Relaxed structures: amorphous Si40Al30P30 oxide

A learned potential made each cell by melting and quenching, and DFT then relaxed it at 0 K.

A cell of the glass, with its volume free (Al10O66P10Si13), relaxed in r2SCAN+rVV10:
99
Lattice="11.1706 0 0 0 11.1706 0 0 0 11.1706" pbc="T T T"
Si 2.854 4.42 0.039
O 8.541 0.413 0.113
O 8.129 8.103 0.172
Si 4.992 2.348 0.39
O 3.737 5.844 0.43
O 1.444 8.141 0.844
Si 2.924 8.868 1.004
O 4.322 1 1.056
O 1.923 4.12 1.264
P 8.525 0.306 1.623
O 5.503 3.219 1.642
O 10.242 8.23 1.611
Si 8.601 8.42 1.665
O 2.697 10.275 1.712
P 4.168 6.329 1.827
O 5.689 6.29 1.873
P 0.474 7.734 2.002
O 3.77 7.838 1.993
O 8.102 9.973 1.992
O 7.56 1.369 2.133
O 9.897 0.439 2.246
Si 3.433 0.456 2.265
O 0.564 6.255 2.268
Al 6.895 3.012 2.592
O 7.622 4.615 2.651
O 7.983 7.327 2.651
Al 1.723 4.928 2.792
O 3.437 5.594 2.918
Si 6.986 6.046 2.929
O 2.51 1.533 2.982
O 0.896 8.533 3.214
O 4.396 11.018 3.491
O 1.291 3.717 3.911
Al 10.14 0.343 4.007
Si 1.595 2.172 4.194
O 6.654 2.599 4.294
O 0.338 1.237 4.388
O 6.344 6.28 4.373
O 5.437 9.09 4.543
O 8.777 1.298 4.616
O 10.029 9.927 4.643
Al 1.705 8.149 4.682
O 2.959 9.311 4.688
P 4.284 10.074 4.704
O 1.764 6.357 4.877
P 7.849 2.325 5.174
Al 5.81 7.575 5.329
O 8.544 3.606 5.535
O 2.399 2.066 5.614
O 10.543 5.425 5.871
Si 0.639 6.312 6.045
O 4.337 10.854 5.988
O 0.543 8.018 6.076
O 4.365 7.271 6.282
Al 9.757 9.599 6.273
O 7.237 1.739 6.502
O 6.956 7.958 6.559
Al 9.289 4.603 6.725
O 8.47 10.709 6.767
O 9.341 8.015 7.018
Si 2.468 2.372 7.177
O 8.125 5.824 7.218
O 2.189 3.973 7.4
P 8.041 7.317 7.389
P 7.601 0.535 7.46
O 11.001 9.96 7.507
Al 4.563 0.341 7.613
O 3.891 1.91 7.713
O 1.067 6.287 7.694
P 3.862 7.487 7.683
O 2.653 8.401 7.689
Al 0.897 8.389 7.848
O 6.262 11.127 7.788
O 1.237 1.611 8.023
O 9.715 3.585 8.06
O 3.554 6.097 8.269
Si 2.159 5.227 8.374
O 4.924 8.082 8.607
O 8.257 1.137 8.665
O 7.695 7.568 8.875
O 4.05 10.557 8.946
Si 10.606 10.003 9.126
O 9.039 9.712 9.439
P 0.851 1.49 9.549
O 0.389 8.75 9.497
O 10.946 0.338 9.618
P 9.961 3.785 9.582
Si 4.791 9.375 9.667
O 0.032 2.783 9.876
O 2.011 4.896 9.907
O 10.308 5.158 9.944
Si 7.804 8.799 9.944
O 6.358 9.528 10.101
Al 7.841 1.701 10.269
O 8.805 3.148 10.373
O 1.956 1.285 10.469
O 6.167 1.901 10.56
O 3.923 3.303 10.776
O 3.809 8.863 10.85

A cell of the glass, with its volume free (Al10O66P10Si13), relaxed in r2SCAN+rVV10:
99
Lattice="11.0179 0 0 0 11.0179 0 0 0 11.0179" pbc="T T T"
O 0.076 6.694 0.145
O 2.564 7.614 0.327
O 4.492 9.393 0.417
O 2.977 0.888 0.462
O 10.16 1.892 0.52
Al 10.57 0.004 0.602
O 7.715 2.206 0.578
O 10.946 9.166 0.636
O 9.137 4.198 0.688
O 2.751 5.033 0.76
O 6.583 10.835 0.838
O 5.176 2.101 1
P 9.076 2.761 1.086
Si 7.605 7.124 1.155
P 10.693 7.787 1.194
Si 6.556 1.335 1.33
O 9.145 7.622 1.374
O 6.629 8.324 1.523
Si 5.673 9.62 1.457
O 0.422 4.525 1.594
O 0.896 0.517 1.66
P 2.217 1.203 1.769
O 2.15 2.772 1.812
P 1.899 4.364 1.808
O 9.191 10.751 1.773
O 7.361 6.069 2.444
O 0.272 7.404 2.542
O 9.05 2.74 2.65
O 6.904 1.371 2.899
O 5.14 10.016 2.898
O 2.946 0.778 3.002
O 2.38 4.823 3.185
P 9.283 10.336 3.226
O 5.089 5.801 3.435
O 10.479 9.551 3.577
Si 8.207 1.809 3.712
P 6.522 6.134 3.731
O 7.984 9.578 3.668
Al 4.185 10.965 3.943
O 9.228 0.596 4.1
Al 3.446 5.888 4.056
O 3.211 7.567 4.347
Al 10.924 7.892 4.263
O 6.614 7.538 4.39
O 5.044 1.243 4.725
O 7.117 5.18 4.734
O 9.863 4.382 4.888
Si 7.9 8.452 4.863
O 9.265 7.654 4.959
O 7.856 2.497 5.073
O 0.503 6.265 5.1
O 1.181 8.766 5.123
O 3.403 9.922 5.123
P 2.664 8.611 5.331
Al 8.23 4.097 5.439
O 1.191 3.901 5.598
P 0.017 4.969 5.64
O 3.397 5.124 5.643
O 3.243 2.629 5.898
Si 4.79 2.029 6.057
P 2.639 3.989 6.269
O 7.405 9.191 6.25
O 5.685 3.336 6.538
O 2.921 8.113 6.769
O 10.626 4.981 7.132
O 4.857 0.969 7.273
O 8.153 4.121 7.252
O 10.656 0.396 7.397
O 2.503 4.135 7.736
P 7.473 9.144 7.817
Si 6.582 3.664 7.873
O 0.729 8.811 8.143
Si 9.597 4.227 8.205
O 8.913 9.213 8.248
O 6.805 7.89 8.3
Si 2.181 8.155 8.273
Al 10.513 9.938 8.328
O 6.763 10.45 8.293
Si 5.875 0.812 8.501
O 9.89 2.675 8.507
O 6.776 2.195 8.58
Si 10.867 1.362 8.665
O 6.177 4.954 8.676
O 2.102 6.671 8.86
O 1.294 1.907 9.011
O 3.189 9.053 9.191
Al 2.092 3.403 9.292
O 9.498 5.162 9.44
Al 6.27 6.542 9.443
O 10.51 0.092 9.796
O 5.012 0.698 9.834
O 3.634 2.992 9.981
O 1.029 4.575 10.034
O 4.804 7.134 10.055
Al 1.912 6.194 10.543
Si 3.77 8.274 10.523
Si 4.195 1.742 10.763
O 7.398 6.477 10.765
Al 10.535 4.951 10.911

A cell of the glass, with its volume free (Al10O68P10Si14), relaxed in r2SCAN+rVV10:
102
Lattice="11.2407 0 0 0 11.2407 0 0 0 11.2407" pbc="T T T"
O 1.351 0.248 0.234
O 7.729 5.073 0.164
O 0.994 6.374 0.296
O 7.347 7.745 0.602
O 0.284 2.828 0.681
O 8.573 2.153 1.238
Al 3.311 3.59 1.185
O 4.002 10.946 1.206
O 11.103 9.428 1.405
Si 5.652 11.02 1.414
Si 2.582 0.44 1.526
O 2.791 1.993 1.479
Al 7.689 6.265 1.473
Al 10.161 2.721 1.743
O 4.935 3.822 1.779
Si 1.53 6.12 1.812
O 2.305 4.746 1.901
O 6.083 1.223 2.058
O 2.518 7.342 2.231
Si 7.494 1.917 2.387
O 6.208 9.863 2.355
O 6.337 5.767 2.462
O 8.98 6.557 2.56
O 9.952 4.115 2.674
P 5.869 4.381 2.808
O 1.742 11.104 2.782
O 10.633 1.464 2.88
O 0.327 6.202 2.915
Al 0.316 9.96 2.939
O 7.067 3.416 2.997
Si 10.092 5.596 3.154
O 8.251 1.025 3.576
Si 2.781 8.015 3.667
O 4.191 8.717 3.681
P 9.763 0.785 3.933
Al 5.792 9.306 3.947
O 10.138 10.54 3.863
O 1.529 9.073 3.99
O 5.184 4.52 4.188
O 3.68 0.479 4.304
Al 2.303 10.66 4.695
O 6.781 8.075 4.811
O 5.48 2.043 4.85
O 9.89 5.489 4.86
O 2.64 6.939 4.9
O 5.879 10.775 4.996
P 4.878 0.646 5.22
O 9.945 1.393 5.307
Si 4.928 3.482 5.427
O 1.111 0.07 5.687
O 3.361 3.548 5.722
O 0.129 7.207 5.866
O 8.965 7.552 5.933
O 3.308 9.669 5.89
P 10.047 6.475 5.999
Si 1.72 6.872 6.2
P 7.321 7.69 6.181
Al 0.109 1.233 6.384
O 7.009 6.167 6.454
O 0.985 2.738 6.553
O 4.457 0.84 6.669
O 5.883 3.852 6.658
Si 2.151 3.769 6.809
O 1.79 5.375 6.756
O 1.951 8.121 7.261
O 7.124 8.593 7.298
P 3.201 9.09 7.267
O 10.008 5.728 7.361
Si 6.382 5.088 7.565
O 4.346 8.161 7.615
O 10.455 0.608 7.838
O 3.009 3.569 8.216
Al 4.412 0.232 8.293
O 3.131 10.217 8.308
O 5.214 5.703 8.415
O 7.516 4.521 8.611
O 0.377 4.164 8.667
O 5.981 10.942 8.663
P 10.849 5.39 8.755
O 0.353 6.703 9.04
Al 4.46 7.101 9.027
P 9.979 0.29 9.221
O 4.064 1.603 9.331
O 8.44 0.372 9.353
P 3.104 2.762 9.502
O 7.736 6.901 9.516
O 1.712 2.114 9.715
O 2.955 6.676 9.715
O 9.722 5.274 9.786
O 10.509 10.233 9.8
Si 7.065 10.782 9.782
Si 8.096 5.33 9.887
O 7.687 9.273 9.932
O 5.539 7.956 10.139
O 10.502 1.391 10.178
Si 1.522 7.145 10.207
P 7.031 7.972 10.386
O 1.46 8.722 10.356
O 3.464 3.659 10.65
Si 0.69 1.715 10.897
Al 0.416 9.832 11.104
O 6.412 11.082 11.216

A cell of the glass, with its volume free (Al10O66P10Si13), relaxed in r2SCAN+rVV10:
99
Lattice="10.9794 0 0 0 10.9794 0 0 0 10.9794" pbc="T T T"
O 2.836 1.656 0.088
O 2.145 10.189 0.121
O 5.088 3.264 0.214
O 7.612 3.766 0.259
P 3.289 0.234 0.381
O 4.253 6.568 0.369
O 1.777 7.513 0.442
O 2.401 4.766 0.657
Al 3.441 3.181 0.812
P 6.488 3.079 0.865
Si 2.791 6.363 0.943
Si 5.527 7.477 0.868
O 6.718 1.511 1.003
Al 0.626 4.486 1.029
Si 8.142 0.659 1.106
O 0.543 2.814 1.391
Al 8.162 6.476 1.479
O 5.022 8.784 1.575
O 6.46 6.538 1.731
O 3.751 0.151 1.817
O 9.262 1.503 1.898
O 7.837 10.322 1.988
O 8.881 5.061 2.175
O 8.875 7.889 2.173
O 6.275 3.537 2.345
Si 10.618 2.087 2.497
O 3.61 3.162 2.524
O 0.3 5.305 2.599
O 2.679 6.451 2.606
Al 4.394 9.804 2.793
Si 8.62 9.257 2.96
P 9.953 4.862 3.211
O 2.891 8.897 3.186
Si 4.985 3.309 3.3
O 0.453 1.041 3.41
O 10.084 3.315 3.521
O 10.048 9.849 3.472
P 2.76 7.514 3.71
O 5 4.796 4.04
O 5.32 2.08 4.257
O 7.696 9.127 4.271
O 5.202 9.951 4.271
O 4.122 7.131 4.428
Si 10.87 10.862 4.43
O 9.537 5.356 4.581
O 1.587 7.416 4.695
O 7.807 2.772 4.93
P 4.664 5.794 5.115
O 1.145 10.004 5.072
Si 6.537 9.842 5.16
Si 6.517 1.936 5.369
Al 9.06 3.841 5.458
O 6.905 0.392 5.622
O 10.048 0.575 5.607
O 3.511 5.312 5.928
O 5.908 6.187 5.851
Si 1.168 8.609 5.872
O 10.623 3.415 6.179
O 6.487 8.933 6.484
O 5.748 2.589 6.653
O 10.864 8.352 6.73
O 2.514 8.459 6.826
O 2.053 3.326 6.888
O 8.248 4.404 6.933
Al 6.123 7.415 7.114
Al 9.864 0.871 7.289
P 0.605 3.167 7.318
Al 2.948 4.728 7.483
O 8.581 2.053 7.828
O 4.545 7.437 7.837
O 0.306 1.795 7.906
O 4.167 10.495 7.906
P 3.082 7.651 8.013
O 2.378 6.296 8.145
O 9.471 10.343 8.081
Si 5.391 2.993 8.157
P 8.21 3.512 8.157
O 4.274 4.101 8.364
O 0.525 4.327 8.379
O 7.112 6.75 8.411
Al 10.162 8.453 8.361
O 10.073 6.647 8.547
O 6.808 3.541 8.775
P 5.021 0.101 8.926
O 5 1.652 8.982
O 6.471 10.631 8.992
O 9.155 4.113 9.189
Si 10.359 5.25 9.219
O 2.882 8.454 9.303
Al 8.171 10.391 9.257
O 8.438 8.594 9.363
O 0.302 8.916 9.642
P 7.541 7.375 9.721
O 6.292 7.957 10.438
Si 1.672 8.769 10.372
O 4.468 10.779 10.435
O 8.647 0.285 10.629
O 10.875 5.285 10.719
O 8.278 6.476 10.669

A cell of the glass, with its volume free (Al10O66P10Si13), relaxed in r2SCAN+rVV10:
99
Lattice="11.098 0 0 0 11.098 0 0 0 11.098" pbc="T T T"
P 6.214 6.587 0.044
Al 8.033 4.135 0.075
Al 0.857 7.033 0.053
Al 4.901 3.939 0.283
O 5.036 5.665 0.338
Al 2.966 9.36 0.4
O 6.573 3.362 0.743
O 1.779 10.54 0.891
Al 6.427 1.648 1.01
O 10.521 7.311 1.108
O 2.231 7.758 1.136
O 4.523 9.508 1.227
O 3.645 3.237 1.321
O 6.355 7.536 1.297
Si 6.057 9.153 1.283
O 9.117 4.054 1.454
O 0.523 1.605 1.611
O 7.87 0.913 1.672
P 1.33 0.445 1.963
O 5.191 1.609 2.309
O 2.84 0.995 2.426
P 3.777 2.206 2.43
O 6.868 9.902 2.536
P 10.655 7 2.584
Si 2.364 7.147 2.691
P 8.029 10.935 2.721
O 0.916 6.269 2.758
O 9.362 10.293 2.784
P 9.361 4.375 2.867
O 3.567 6.146 2.904
O 9.6 5.908 3.01
O 0.88 10.744 3.189
O 10.531 3.575 3.401
O 10.444 8.134 3.514
O 6.185 5.305 3.576
O 3.458 2.963 3.75
O 8.201 4.04 3.822
O 2.24 8.26 3.824
Al 10.725 9.856 4.03
O 7.774 0.623 4.078
Al 4.78 6.199 4.125
O 5.304 7.856 4.432
P 7.239 5.067 4.671
O 0.995 2.199 4.835
Si 10.74 3.045 4.962
Si 2.527 2.725 5.121
O 7.978 6.204 5.197
O 9.417 2.113 5.33
O 9.71 10.749 5.336
P 8.67 0.742 5.4
Si 1.965 8.228 5.518
O 0.656 9.297 5.459
O 1.507 6.632 5.576
O 5.798 9.996 5.555
O 4.538 5.585 5.72
P 5.044 8.674 5.689
O 6.659 4.091 5.751
O 10.892 4.406 5.819
O 3.511 8.859 5.817
O 3.307 1.582 5.867
O 2.315 4.135 5.877
Si 1.173 5.228 6.307
O 7.637 0.681 6.488
Si 5.422 4.702 6.734
O 5.548 8.092 7.005
Al 6.142 10.885 7.052
Al 0.659 9.901 7.158
O 1.762 0.071 7.263
Si 3.141 0.84 7.328
O 4.625 3.442 7.338
O 1.722 8.495 7.39
O 4.57 0.178 7.555
O 1.03 5.551 7.869
O 5.951 5.546 7.979
O 9.576 1.575 8.15
O 10.425 10.086 8.226
Al 5.177 7.038 8.364
O 2.922 1.92 8.515
O 3.472 7.016 8.6
O 6.706 10.268 8.624
Si 3.852 3.199 8.753
Si 2.405 8.178 8.879
O 0.345 3.408 8.999
Si 9.915 0.227 9.061
O 2.845 4.359 9.269
Si 1.269 4.706 9.251
Si 10.194 2.513 9.4
O 1.059 7.938 9.745
O 3.168 9.312 9.777
O 4.925 3.075 9.92
O 5.937 7.438 9.929
O 8.974 3.341 10.016
P 7.115 10.684 10.005
O 8.627 10.871 9.999
O 10.743 1.128 10.149
O 6.363 0.793 10.561
O 0.886 5.399 10.643
O 7.514 5.802 11.018
O 6.92 9.573 11.054

A cell of the glass, with its volume free (Al10O68P10Si14), relaxed in r2SCAN+rVV10:
102
Lattice="10.9957 0 0 0 10.9957 0 0 0 10.9957" pbc="T T T"
Al 4.341 1.987 0.01
Si 1.727 7.765 0.007
O 8.514 8.754 0.038
O 3.817 0.183 0.12
O 3.721 4.879 0.137
O 6.077 9.844 0.19
O 8.252 4.512 0.353
Al 6.929 8.161 0.49
O 1.321 0.355 0.645
O 9.629 6.523 0.608
Si 9.861 8.227 0.653
P 8.805 3.136 0.914
O 7.582 2.261 1.24
Si 4.855 10.386 1.209
O 2.874 2.377 1.347
O 5.154 3.06 1.252
O 1.809 7.249 1.566
Al 3.641 4.017 1.767
O 4.057 9.257 1.947
Si 1.815 1.253 1.958
Si 6.187 2.077 2.042
O 5.557 0.569 2.09
O 10.213 9.001 2.067
O 2.066 4.815 2.166
O 7.016 7.854 2.225
O 9.392 3.421 2.292
O 9.045 0.498 2.633
O 0.558 1.892 2.679
P 1.709 6.17 2.672
O 2.582 0.256 2.97
Al 9.9 1.95 3.12
O 0.206 6.134 3.06
Si 9.665 10.116 3.23
O 4.432 4.424 3.365
Al 3.129 9.677 3.421
O 6.303 2.566 3.594
O 8.896 6.576 3.596
Si 7.788 7.829 3.611
O 2.58 6.661 3.798
O 8.512 9.224 3.979
P 10.229 6.297 4.338
O 10.756 10.708 4.281
Si 5.199 3.463 4.389
O 4.479 9.273 4.403
O 1.879 9.174 4.694
O 10.165 4.839 4.851
O 6.908 7.395 4.918
O 1.599 2.33 5.021
O 9.954 2.291 4.959
O 4.026 2.526 5.087
Al 0.345 1.073 5.202
O 10.691 7.297 5.283
Al 3.143 6.18 5.396
P 2.71 3.023 5.739
O 5.892 4.117 5.737
O 2.618 4.541 5.657
O 4.802 6.508 5.731
O 5.464 0.197 5.895
Si 9.794 3.659 5.941
Si 4.712 9.814 5.857
P 6.021 7.292 6.165
P 2.076 8.832 6.162
O 8.208 3.918 6.254
O 2.379 7.373 6.418
O 5.644 8.709 6.628
O 3.257 9.749 6.668
O 0.611 0.732 6.851
P 6.834 3.664 6.919
O 0.937 9.196 7.145
Al 6.537 0.475 7.182
O 6.656 2.196 7.153
O 2.76 2.611 7.202
O 10.591 3.705 7.296
O 6.762 6.73 7.329
O 8.238 10.939 7.318
Si 0.713 10.622 7.957
O 6.61 4.395 8.201
O 9.307 1.836 8.481
P 8.991 0.375 8.572
O 5.865 10.679 8.579
Si 2.394 2.955 8.773
O 10.266 10.501 8.754
O 2.454 4.593 8.922
O 4.549 5.863 8.932
Al 6.423 6.116 9.01
Al 10.409 3.144 9.058
O 1.877 10.819 9.064
O 0.985 2.465 9.274
O 8.263 6.094 9.432
O 3.636 2.372 9.534
O 8.133 0.088 9.834
P 3.38 5.488 9.786
O 10.315 4.788 9.883
Si 6.489 0.024 9.99
O 2.385 6.674 10.029
O 6.167 7.084 10.445
P 9.154 5.543 10.484
O 5.947 1.386 10.564
Si 2.306 10.633 10.602
O 0.213 8.231 10.719
O 2.598 9.069 10.79
O 9.695 2.529 10.889
